Relaxed surfaces of Y5Pb3 (P63/mcm)

Miller indices refer to the conventional cell with roughly a = 9.0 Å, c = 6.7 Å. A slab's termination, or an adsorbate's site, needn't be the most stable one. Unless it was free, the lattice is the bulk crystal's, which may come from another functional.

A (0001) slab (12 Pb and 20 Y atoms, net moment 4.5 μB), relaxed in r2SCAN with the first 16 atoms held:
32
Lattice="9.0321 0 0 -4.5161 7.8221 0 0 0 26.9581" pbc="T T F"
Y 2.159 0 10.981
Pb 5.479 0 10.981
Y -1.079 1.87 10.981
Pb 1.777 3.077 10.981
Pb -2.739 4.745 10.981
Y 3.437 5.953 10.981
Y 4.516 2.607 12.646
Y 0 5.215 12.646
Pb 3.553 0 14.312
Y 6.873 0 14.312
Y 1.079 1.87 14.312
Pb -1.777 3.077 14.312
Pb 2.739 4.745 14.312
Y -3.437 5.953 14.312
Y 4.516 2.607 15.977
Y 0 5.215 15.977
Pb 3.485 0 7.69
Pb -1.743 3.018 7.69
Pb 2.773 4.804 7.69
Y 6.749 0 7.854
Y 1.142 1.977 7.854
Y -3.374 5.845 7.854
Y 4.516 2.607 9.112
Y 0 5.215 9.112
Y 2.153 0 17.452
Y -1.077 1.865 17.452
Y 3.439 5.957 17.452
Pb 5.438 0 17.849
Pb 1.797 3.113 17.849
Pb -2.719 4.709 17.849
Y 4.516 2.607 19.301
Y 0 5.215 19.301
